Relaxed structures from a DFT study of interstitial As at the Σ5 (001) twist grain boundary in diamond-cubic Si

They can include metastable forms and reference structures, such as a clean host or a free molecule. Learned potentials proposed many of the starting structures, and made any amorphous part.

A periodic cell (AsSi252, net moment 1 μB), relaxed in r2SCAN:
253
Lattice="8.6081 8.6081 0 -8.6081 8.6081 0 1.5371 -4.3035 33.903" pbc="T T T"
Si 1.141 3.542 0.218
Si 1.141 12.15 0.216
Si -6.322 10.186 0.456
Si 2.286 10.185 0.457
Si -2.652 10.739 0.729
Si 5.955 10.739 0.728
Si -1.785 14.591 0.946
Si -1.784 5.984 0.951
Si -3.62 7.415 1.342
Si 4.988 7.415 1.34
Si -7.924 8.72 1.343
Si 0.686 8.719 1.345
Si -5.454 5.979 1.738
Si 3.157 5.976 1.736
Si -4.587 10.729 1.959
Si 4.021 10.73 1.958
Si -0.917 1.578 2.226
Si -0.916 10.185 2.226
Si 0.236 3.537 2.465
Si 0.236 12.145 2.462
Si -6.951 7.308 2.959
Si 1.659 7.304 2.958
Si 3.598 4.082 3.094
Si -1.327 5.205 3.083
Si 3.599 12.693 3.094
Si -1.327 13.813 3.077
Si -3.734 8.924 3.175
Si 4.873 8.925 3.173
Si 1.766 3.263 4.286
Si -1.88 9.757 4.315
Si 6.725 9.758 4.315
Si 1.766 11.872 4.284
Si -3.243 4.73 4.395
Si 5.366 4.727 4.391
Si 0.049 6.466 4.417
Si 0.046 15.075 4.413
Si -5.389 8.125 4.493
Si 3.22 8.124 4.491
Si -2.56 2.949 5.723
Si -4.295 6.425 5.721
Si 4.314 6.42 5.715
Si -0.874 8.18 5.714
Si 7.731 8.18 5.711
Si -6.143 9.998 5.668
Si 2.465 9.998 5.666
Si -2.557 11.555 5.72
Si 0.877 4.779 5.81
Si 0.874 13.39 5.807
Si -4.348 10.763 7.043
Si 4.256 10.763 7.045
Si 0.815 0.485 7.085
Si -0.865 3.84 7.103
Si -5.988 5.58 7.122
Si 2.626 5.578 7.121
Si -2.605 7.332 7.069
Si 6.001 7.327 7.063
Si 0.819 9.095 7.088
Si -0.864 12.448 7.1
Si -1.756 5.593 8.408
Si 6.85 5.591 8.407
Si -6.871 7.341 8.412
Si 1.745 7.34 8.41
Si -3.482 9.04 8.423
Si 5.122 9.032 8.417
Si -0.038 2.145 8.51
Si 3.433 3.849 8.459
Si -0.034 10.758 8.511
Si 3.422 12.458 8.459
Si -0.001 6.451 9.728
Si -0.008 15.057 9.732
Si -1.786 1.249 9.822
Si 1.717 3.003 9.83
Si 5.139 4.749 9.787
Si -3.476 4.75 9.779
Si -5.17 8.174 9.816
Si 3.441 8.171 9.821
Si -1.779 9.872 9.829
Si 1.712 11.616 9.843
Si -2.678 3.007 11.101
Si 0.824 4.753 11.133
Si -0.851 8.119 11.149
Si -2.656 11.631 11.125
Si 2.566 1.272 11.179
Si 4.305 6.445 11.198
Si -4.305 6.451 11.189
Si 7.746 8.109 11.157
Si 2.562 9.874 11.182
Si 0.818 13.37 11.15
Si -0.93 3.803 12.399
Si 0.833 0.416 12.529
Si 4.265 2.173 12.525
Si 2.513 5.646 12.518
Si -6.092 5.66 12.522
Si 0.833 9.028 12.541
Si 4.251 10.785 12.527
Si -0.919 12.434 12.455
Si -2.507 7.217 12.553
Si 6.096 7.21 12.58
Si -3.232 9.088 13.749
Si -0.105 2.131 13.81
Si 3.225 3.874 13.845
Si 5.336 9.08 13.759
Si -0.078 10.748 13.846
Si 3.203 12.489 13.849
Si -1.826 5.328 13.899
Si 1.823 7.43 13.933
Si -6.753 7.46 13.934
Si 6.797 5.35 13.98
Si 1.296 3.387 15.12
Si -4.875 8.264 15.06
Si 3.67 8.27 15.063
Si -3.634 4.51 15.151
Si 4.965 4.536 15.185
Si 1.293 12.025 15.174
Si -1.702 1.291 15.29
Si -1.682 9.903 15.302
Si -0.284 5.056 15.676
Si -0.262 13.701 15.794
Si 0.899 -1.559 16.03
Si 0.863 7.014 16.037
Si -4.027 6.477 16.297
Si 4.534 6.506 16.322
Si -3.259 2.575 16.485
Si 5.44 2.639 16.531
Si -0.703 -0.094 16.915
Si 3.629 1.164 16.881
Si -0.703 8.506 16.942
Si 3.528 9.767 16.891
Si 1.8 2.582 17.23
Si 1.75 11.268 17.316
Si -5.965 6.51 17.53
Si 2.593 6.517 17.569
Si -1.288 4.863 17.818
Si -2.268 6.969 17.807
Si 6.293 7.058 17.801
Si 7.453 5.102 18.047
Si 0.286 1.319 18.526
Si -2.819 3.299 18.629
Si 2.311 4.45 18.559
Si 0.304 9.918 18.579
Si 5.917 3.414 18.673
Si -5.097 8.311 18.747
Si 2.213 13.163 18.677
Si 3.472 8.319 18.791
Si 0.281 4.865 19.525
As -0.006 7.093 19.856
Si -3.21 7.524 19.894
Si 5.34 7.47 19.898
Si 0.387 13.997 19.869
Si -1.376 2.104 19.974
Si 3.995 3.879 19.994
Si -4.603 4.004 19.989
Si -1.298 10.791 20.022
Si 1.86 0.515 20.069
Si 1.974 9.338 20.16
Si 1.106 -1.351 21.252
Si 2.951 2.199 21.329
Si 4.684 5.676 21.303
Si -3.895 5.762 21.309
Si 6.344 9.031 21.31
Si -2.231 9.103 21.329
Si -0.523 3.765 21.386
Si 3.041 10.984 21.383
Si -0.464 12.479 21.414
Si 1.311 7.677 21.632
Si -5.704 6.515 22.642
Si -0.54 -0.44 22.668
Si 4.65 1.335 22.701
Si 1.266 3.064 22.72
Si -2.199 4.836 22.664
Si 6.387 4.797 22.692
Si 2.99 6.498 22.733
Si 4.682 9.958 22.708
Si -0.554 8.343 22.831
Si 1.281 11.723 22.774
Si 0.367 1.308 24.02
Si -3.066 3.099 24.043
Si -4.844 8.223 24.036
Si 5.499 3.08 24.054
Si -6.502 4.837 24.1
Si 2.08 4.794 24.085
Si -1.356 6.524 24.072
Si 7.226 6.501 24.076
Si 3.806 8.25 24.084
Si 0.353 10.039 24.148
Si 2.065 0.481 25.427
Si -1.346 2.208 25.392
Si -4.784 3.934 25.441
Si 3.8 3.927 25.448
Si 0.356 5.659 25.422
Si 8.959 5.667 25.426
Si -3.114 7.361 25.393
Si 5.518 7.376 25.431
Si 2.073 9.105 25.453
Si -1.391 10.875 25.462
Si 1.204 -1.239 26.782
Si -2.23 0.494 26.765
Si 2.92 2.205 26.807
Si -0.497 3.93 26.771
Si 8.093 3.973 26.812
Si -3.923 5.657 26.793
Si 4.674 5.659 26.795
Si 1.209 7.365 26.781
Si -2.255 9.09 26.75
Si 2.935 10.829 26.816
Si -0.531 -0.396 28.122
Si -5.67 6.504 28.114
Si 2.937 6.508 28.121
Si -0.543 8.204 28.105
Si 4.654 1.324 28.15
Si 1.195 3.091 28.169
Si -2.202 4.79 28.157
Si 6.388 4.815 28.185
Si 4.667 9.943 28.155
Si 1.193 11.705 28.171
Si 0.283 9.932 29.439
Si 3.772 -0.41 29.497
Si 0.289 1.329 29.453
Si -3.09 3.071 29.502
Si 5.51 3.067 29.498
Si -6.51 4.829 29.522
Si 2.1 4.826 29.52
Si -1.341 6.504 29.541
Si 3.776 8.206 29.496
Si 7.26 6.523 29.56
Si 2.024 0.515 30.782
Si 7.2 2.157 30.85
Si 2.019 9.125 30.773
Si 0.44 -2.879 30.928
Si -1.405 2.161 30.858
Si -4.817 3.902 30.878
Si 3.79 3.899 30.879
Si 0.443 5.727 30.925
Si -3.14 7.284 30.863
Si 5.463 7.298 30.877
Si -0.311 3.85 32.096
Si 8.293 3.847 32.091
Si -2.452 0.466 32.197
Si 2.863 2.187 32.18
Si -2.449 9.063 32.186
Si 2.859 10.796 32.174
Si 1.142 -1.013 32.304
Si -3.81 5.477 32.271
Si 4.796 5.479 32.27
Si 1.144 7.594 32.298
Si -1.967 4.633 33.418
Si 6.639 4.633 33.415
Si -0.693 -0.206 33.497
Si 4.238 0.91 33.503
Si -0.692 8.4 33.492
Si 4.232 9.524 33.505
Si 1.246 3.016 33.629
Si 1.244 11.626 33.625

A periodic cell (AsSi252, net moment 1 μB), relaxed in r2SCAN:
253
Lattice="8.6081 8.6081 0 -8.6081 8.6081 0 1.5371 -4.3035 33.903" pbc="T T T"
Si 1.206 4.47 0.131
Si 1.207 13.08 0.134
Si 2.355 2.509 0.374
Si 2.355 11.118 0.372
Si -2.582 3.06 0.64
Si -2.583 11.668 0.639
Si -1.715 6.914 0.861
Si 6.893 6.915 0.865
Si 0.754 1.043 1.257
Si -3.547 8.348 1.256
Si 5.06 8.349 1.259
Si 0.754 9.653 1.255
Si -5.379 6.912 1.648
Si 3.228 6.913 1.648
Si -4.514 11.665 1.872
Si 4.093 11.664 1.871
Si -0.843 2.514 2.138
Si -0.843 11.124 2.136
Si 0.311 4.473 2.376
Si 0.311 13.082 2.38
Si -6.871 8.246 2.872
Si 1.738 8.249 2.87
Si -4.929 5.022 3.003
Si 3.681 5.024 3.004
Si -1.247 6.146 2.992
Si -1.246 14.755 2.996
Si -3.653 9.863 3.085
Si 4.954 9.865 3.088
Si -1.8 2.093 4.228
Si 1.849 4.208 4.193
Si -1.803 10.705 4.226
Si 1.849 12.817 4.2
Si -3.161 5.671 4.301
Si 5.447 5.678 4.305
Si 0.128 7.415 4.322
Si 0.131 16.019 4.33
Si -5.305 9.066 4.402
Si 3.298 9.071 4.405
Si -0.781 0.524 5.625
Si 2.562 2.34 5.569
Si -2.465 3.899 5.632
Si -4.203 7.368 5.625
Si 4.404 7.378 5.629
Si -0.786 9.134 5.619
Si 2.555 10.95 5.579
Si -2.466 12.511 5.633
Si 0.967 5.735 5.711
Si 0.969 14.34 5.725
Si 0.922 1.44 6.989
Si -0.768 4.801 7.006
Si -5.888 6.534 7.037
Si 2.711 6.537 7.027
Si -2.513 8.279 6.968
Si 6.095 8.287 6.978
Si 0.904 10.054 6.995
Si -4.257 11.72 6.95
Si 4.352 11.718 6.953
Si -0.772 13.405 7.016
Si -1.652 6.556 8.319
Si 6.952 6.556 8.322
Si -6.761 8.304 8.323
Si 1.83 8.302 8.312
Si -3.386 9.99 8.315
Si 5.226 10 8.331
Si 0.085 3.116 8.401
Si -5.074 4.807 8.371
Si 3.526 4.815 8.361
Si 0.063 11.719 8.426
Si 8.71 7.417 9.642
Si -1.653 2.231 9.706
Si 1.82 3.982 9.748
Si -3.366 5.716 9.692
Si 5.23 5.715 9.688
Si 0.098 7.416 9.651
Si -5.062 9.147 9.729
Si 3.524 9.141 9.713
Si -1.69 10.812 9.721
Si 1.821 12.582 9.75
Si -0.739 0.495 11.047
Si -2.507 3.989 10.998
Si -2.584 12.566 10.994
Si 2.673 2.252 11.09
Si 0.939 5.734 11.069
Si -4.192 7.424 11.1
Si 4.386 7.423 11.086
Si -0.752 9.085 11.072
Si 2.67 10.843 11.089
Si 0.934 14.338 11.056
Si -0.833 13.357 12.279
Si 0.942 1.414 12.444
Si -0.801 4.802 12.363
Si -5.976 6.647 12.439
Si 6.185 8.214 12.416
Si 4.432 11.722 12.371
Si 4.361 3.153 12.451
Si 2.628 6.633 12.459
Si -2.401 8.18 12.49
Si 0.935 10.008 12.459
Si -5.15 4.832 13.646
Si 6.881 6.337 13.705
Si -3.129 10.062 13.662
Si 5.468 10.053 13.674
Si 0.027 11.742 13.748
Si 0.038 3.128 13.765
Si 3.349 4.868 13.802
Si 1.996 -0.118 13.853
Si -1.67 6.335 13.891
Si 1.947 8.438 13.869
Si 1.573 13.013 14.912
Si -4.775 9.317 15.021
Si 3.798 9.296 15.007
Si 1.412 4.396 15.111
Si -3.507 5.525 15.074
Si 5.141 5.543 15.088
Si -1.596 2.303 15.213
Si 8.702 6.217 15.161
Si -1.608 10.897 15.21
Si -0.157 6.067 15.726
Si 1.014 -0.483 15.959
Si 0.987 8.031 15.973
Si -3.98 7.478 16.225
Si 4.654 7.491 16.229
Si -3.103 3.629 16.443
Si 5.591 3.69 16.509
Si -0.626 9.503 16.85
Si 3.653 10.825 16.827
Si -0.626 0.913 16.85
Si 3.701 2.217 16.869
As -0.63 13.422 16.853
Si 1.762 12.296 17.191
Si 1.848 3.628 17.257
Si -5.909 7.489 17.471
Si 2.725 7.476 17.475
Si -2.242 8.036 17.728
Si 6.339 8.131 17.742
Si -1.103 6.07 17.974
Si 0.344 2.302 18.489
Si 7.253 6.221 18.541
Si 0.355 10.896 18.491
Si -2.67 4.398 18.592
Si -6.398 5.541 18.612
Si 2.251 5.523 18.627
Si 3.555 0.689 18.689
Si 3.52 9.318 18.675
Si 5.777 4.408 18.791
Si 0.413 6.335 19.807
Si -3.205 8.441 19.832
Si 5.353 8.494 19.847
Si -1.291 3.13 19.932
Si -4.61 4.865 19.902
Si -1.279 11.745 19.949
Si 1.891 1.447 20.027
Si 9.077 6.338 19.993
Si 1.88 10.064 20.039
Si 3.889 4.829 20.059
Si -3.887 6.633 21.239
Si 1.146 8.182 21.201
Si -2.2 10.019 21.238
Si 1.168 -0.392 21.275
Si -2.207 1.424 21.252
Si 2.922 3.112 21.344
Si -0.445 4.799 21.338
Si 4.718 6.646 21.259
Si 2.993 11.76 21.263
Si 8.194 4.746 21.422
Si -0.521 0.506 22.63
Si 4.685 2.241 22.632
Si -3.926 2.258 22.631
Si -2.196 5.723 22.619
Si 6.418 5.72 22.631
Si -5.647 7.423 22.611
Si 2.93 7.423 22.597
Si -0.507 9.095 22.605
Si 1.256 3.989 22.721
Si 1.333 12.566 22.725
Si 3.816 0.527 23.989
Si 0.372 2.229 23.998
Si -3.07 3.994 23.98
Si 5.537 3.986 23.977
Si -6.466 5.718 24.029
Si 2.13 5.719 24.025
Si -1.347 7.416 24.002
Si 7.257 7.417 24.01
Si 3.793 9.142 23.973
Si 0.409 10.81 23.982
Si 0.39 -2.041 25.344
Si -1.347 3.116 25.341
Si 7.283 3.111 25.316
Si 0.385 6.567 25.347
Si -3.071 8.272 25.342
Si 5.519 8.274 25.33
Si 2.1 1.392 25.362
Si -4.758 4.841 25.389
Si 3.842 4.833 25.379
Si 2.104 9.989 25.378
Si 1.245 -0.339 26.704
Si -2.224 1.386 26.683
Si 2.959 3.114 26.737
Si -0.469 4.841 26.699
Si 8.143 4.837 26.689
Si -3.884 6.564 26.729
Si 4.716 6.561 26.718
Si 1.246 8.26 26.714
Si -2.205 10 26.678
Si 2.96 11.725 26.74
Si 2.981 -1.189 28.042
Si -0.5 0.507 28.029
Si 2.981 7.41 28.046
Si -0.495 9.117 28.035
Si -3.913 2.239 28.082
Si 4.702 2.24 28.072
Si 1.232 4.002 28.091
Si -2.161 5.705 28.091
Si 6.446 5.703 28.077
Si 1.232 12.613 28.09
Si 2.144 -2.869 29.44
Si 3.823 0.506 29.418
Si 0.328 2.233 29.363
Si -3.048 3.979 29.421
Si 5.561 3.98 29.415
Si 2.145 5.734 29.444
Si 3.819 9.11 29.421
Si 0.332 10.844 29.366
Si -1.294 7.421 29.469
Si 7.313 7.417 29.461
Si 2.072 1.434 30.693
Si 2.072 10.041 30.698
Si 0.493 -1.961 30.844
Si -1.355 3.075 30.773
Si 7.253 3.077 30.771
Si -4.766 4.821 30.796
Si 3.844 4.818 30.796
Si 0.495 6.647 30.847
Si -3.088 8.207 30.788
Si 5.521 8.204 30.785
Si -0.255 4.765 32.009
Si 8.353 4.766 32.009
Si -2.391 1.374 32.106
Si 6.216 1.378 32.107
Si -5.689 3.108 32.092
Si 2.919 3.106 32.091
Si 1.203 -0.094 32.218
Si -3.754 6.397 32.188
Si 4.856 6.396 32.187
Si 1.202 8.515 32.224
Si -1.904 5.56 33.331
Si 6.705 5.56 33.332
Si -0.629 0.721 33.409
Si -4.308 1.841 33.418
Si 4.299 1.841 33.418
Si -0.631 9.332 33.412
Si 1.31 3.946 33.541
Si 1.31 12.554 33.542

A periodic cell (Si252), relaxed in r2SCAN:
252
Lattice="8.6081 8.6081 0 -8.6081 8.6081 0 1.5371 -4.3035 33.903" pbc="T T T"
Si 1.205 4.476 0.134
Si 1.205 13.084 0.134
Si 2.354 2.513 0.373
Si 2.354 11.121 0.373
Si -2.584 3.064 0.644
Si -2.584 11.672 0.644
Si -1.717 6.918 0.866
Si 6.891 6.918 0.867
Si 0.751 1.048 1.26
Si -3.551 8.353 1.262
Si 5.057 8.353 1.262
Si 0.751 9.656 1.26
Si -5.385 6.916 1.653
Si 3.223 6.916 1.653
Si -4.518 11.67 1.876
Si 4.09 11.67 1.876
Si -0.847 2.518 2.146
Si -0.847 11.126 2.146
Si 0.306 4.478 2.385
Si 0.306 13.086 2.385
Si -6.878 8.251 2.88
Si 1.731 8.251 2.88
Si -4.936 5.027 3.014
Si 3.672 5.027 3.014
Si -1.255 6.151 3.002
Si -1.255 14.759 3.003
Si -3.662 9.868 3.095
Si 4.946 9.869 3.095
Si -1.811 2.1 4.239
Si 1.839 4.214 4.21
Si -1.811 10.708 4.239
Si 1.839 12.823 4.21
Si -3.172 5.681 4.317
Si 5.436 5.681 4.317
Si 0.119 7.418 4.338
Si 0.119 16.026 4.338
Si -5.318 9.076 4.416
Si 3.29 9.076 4.416
Si -0.797 0.528 5.639
Si 2.542 2.346 5.595
Si -2.481 3.904 5.648
Si -4.218 7.381 5.646
Si 4.39 7.381 5.646
Si -0.797 9.136 5.639
Si 2.542 10.954 5.595
Si -2.481 12.512 5.648
Si 0.954 5.737 5.735
Si 0.954 14.345 5.735
Si 0.894 1.448 7.017
Si -0.788 4.803 7.03
Si -2.529 8.293 6.996
Si 6.079 8.293 6.996
Si 0.894 10.056 7.017
Si -4.273 11.725 6.975
Si 4.335 11.725 6.975
Si -0.788 13.411 7.03
Si -5.908 6.542 7.052
Si 2.7 6.542 7.052
Si -1.674 6.56 8.34
Si 6.933 6.56 8.34
Si -6.785 8.308 8.345
Si 1.823 8.308 8.345
Si 0.045 3.116 8.443
Si -5.098 4.818 8.391
Si 3.51 4.818 8.391
Si -3.401 10.005 8.355
Si 5.207 10.005 8.354
Si 0.045 11.724 8.443
Si -3.39 5.724 9.718
Si 5.218 5.723 9.718
Si 0.076 7.425 9.667
Si 8.684 7.425 9.667
Si -1.702 2.234 9.764
Si 1.795 3.981 9.77
Si -5.086 9.144 9.755
Si 3.522 9.145 9.755
Si -1.702 10.842 9.765
Si 1.795 12.589 9.77
Si -0.773 0.485 11.092
Si 2.65 2.248 11.113
Si -2.579 3.999 11.058
Si 0.909 5.738 11.08
Si -4.215 7.424 11.135
Si 4.393 7.424 11.134
Si -0.773 9.093 11.093
Si 2.65 10.856 11.113
Si -2.58 12.607 11.058
Si 0.908 14.346 11.079
Si -0.833 4.804 12.375
Si -0.833 13.412 12.375
Si 0.918 1.405 12.47
Si 4.339 3.16 12.464
Si -6.006 6.636 12.462
Si 2.602 6.637 12.462
Si -2.422 8.195 12.515
Si 6.186 8.195 12.514
Si 0.918 10.013 12.471
Si 4.339 11.768 12.464
Si -3.167 10.073 13.693
Si 5.441 10.073 13.693
Si 0.004 3.124 13.771
Si -5.313 4.86 13.793
Si 3.295 4.861 13.793
Si 0.003 11.733 13.771
Si 1.933 -0.167 13.87
Si -1.716 6.328 13.9
Si 6.892 6.328 13.9
Si 1.933 8.441 13.871
Si -4.823 9.281 15.014
Si 3.785 9.282 15.014
Si 1.378 4.391 15.107
Si -3.548 5.515 15.096
Si 5.06 5.514 15.096
Si 1.378 12.999 15.107
Si -1.606 2.29 15.23
Si -1.607 10.898 15.229
Si -0.181 6.064 15.724
Si 8.428 6.065 15.724
Si 0.974 -0.584 15.964
Si 0.973 8.023 15.965
Si -3.965 7.48 16.233
Si 4.643 7.48 16.233
Si -3.097 3.625 16.457
Si 5.51 3.624 16.457
Si -0.625 0.885 16.85
Si 3.676 2.189 16.848
Si -0.625 9.493 16.85
Si 3.678 10.797 16.848
Si 1.843 3.624 17.243
Si 1.843 12.231 17.243
Si -5.897 7.478 17.467
Si 2.711 7.478 17.467
Si -2.228 8.028 17.735
Si 6.379 8.029 17.736
Si -1.078 6.066 17.976
Si 7.529 6.067 17.976
Si 0.354 2.288 18.472
Si 0.354 10.896 18.472
Si -2.635 4.393 18.595
Si 5.973 4.393 18.595
Si -6.316 5.512 18.603
Si 2.292 5.512 18.604
Si 3.568 0.674 18.681
Si 3.569 9.282 18.681
Si 0.459 6.327 19.798
Si 9.067 6.327 19.798
Si -3.191 8.444 19.829
Si 5.417 8.444 19.83
Si -1.256 3.126 19.926
Si -4.555 4.858 19.911
Si 4.053 4.857 19.911
Si -1.256 11.734 19.926
Si 1.919 1.467 20.008
Si 1.919 10.075 20.007
Si 1.166 -0.412 21.177
Si -2.183 1.414 21.226
Si 3.015 3.158 21.25
Si -3.861 6.636 21.236
Si 4.748 6.636 21.236
Si 1.166 8.196 21.177
Si -2.183 10.022 21.225
Si 3.015 11.766 21.25
Si -0.413 4.8 21.326
Si 8.195 4.8 21.326
Si -0.486 0.494 22.585
Si -3.903 2.253 22.608
Si 4.705 2.252 22.608
Si -2.165 5.726 22.608
Si 6.443 5.726 22.608
Si -5.655 7.422 22.562
Si 2.953 7.422 22.561
Si -0.487 9.102 22.584
Si 1.328 3.997 22.661
Si 1.328 12.605 22.661
Si 3.817 0.53 23.947
Si 0.422 2.23 23.939
Si 3.817 9.138 23.947
Si 0.422 10.839 23.939
Si -3.046 3.992 23.957
Si 5.562 3.992 23.957
Si -6.455 5.725 23.998
Si 2.153 5.725 23.998
Si -1.326 7.424 23.986
Si 7.283 7.424 23.987
Si 0.408 -2.038 25.327
Si 2.119 1.395 25.338
Si -1.307 3.115 25.298
Si 7.301 3.115 25.298
Si 0.407 6.57 25.326
Si -3.065 8.277 25.31
Si 5.543 8.277 25.31
Si 2.119 10.003 25.338
Si -4.743 4.842 25.358
Si 3.865 4.842 25.358
Si 1.261 -0.334 26.686
Si -2.196 1.394 26.656
Si 2.976 3.121 26.715
Si -0.45 4.841 26.675
Si 8.158 4.841 26.675
Si -3.874 6.568 26.704
Si 4.734 6.568 26.703
Si 1.261 8.274 26.686
Si -2.196 10.002 26.656
Si 2.976 11.729 26.715
Si 2.994 -1.187 28.027
Si -0.484 0.511 28.015
Si 2.994 7.421 28.027
Si -0.484 9.119 28.015
Si -3.894 2.244 28.056
Si 4.714 2.245 28.056
Si 1.247 4.006 28.074
Si -2.149 5.706 28.066
Si 6.459 5.706 28.066
Si 1.247 12.614 28.074
Si 2.155 -2.866 29.428
Si 3.833 0.51 29.405
Si 0.34 2.239 29.352
Si -3.037 3.984 29.405
Si 5.571 3.984 29.405
Si 2.155 5.742 29.429
Si 3.833 9.118 29.405
Si 0.341 10.847 29.352
Si -1.285 7.422 29.452
Si 7.324 7.422 29.451
Si 2.082 1.437 30.687
Si 2.081 10.045 30.687
Si 0.502 -1.959 30.837
Si -1.347 3.079 30.763
Si 7.261 3.079 30.763
Si -4.757 4.823 30.787
Si 3.851 4.823 30.788
Si 0.502 6.649 30.837
Si -3.079 8.209 30.777
Si 5.529 8.209 30.777
Si -0.253 4.771 32.006
Si 8.355 4.771 32.006
Si -2.387 1.38 32.102
Si 6.221 1.38 32.102
Si -5.686 3.112 32.087
Si 2.922 3.112 32.087
Si 1.207 -0.089 32.215
Si -3.75 6.402 32.184
Si 4.858 6.402 32.184
Si 1.207 8.519 32.215
Si -1.902 5.564 33.332
Si 6.706 5.564 33.332
Si -0.627 0.725 33.409
Si -4.307 1.845 33.418
Si 4.301 1.845 33.418
Si -0.627 9.333 33.409
Si 1.311 3.949 33.542
Si 1.311 12.557 33.542
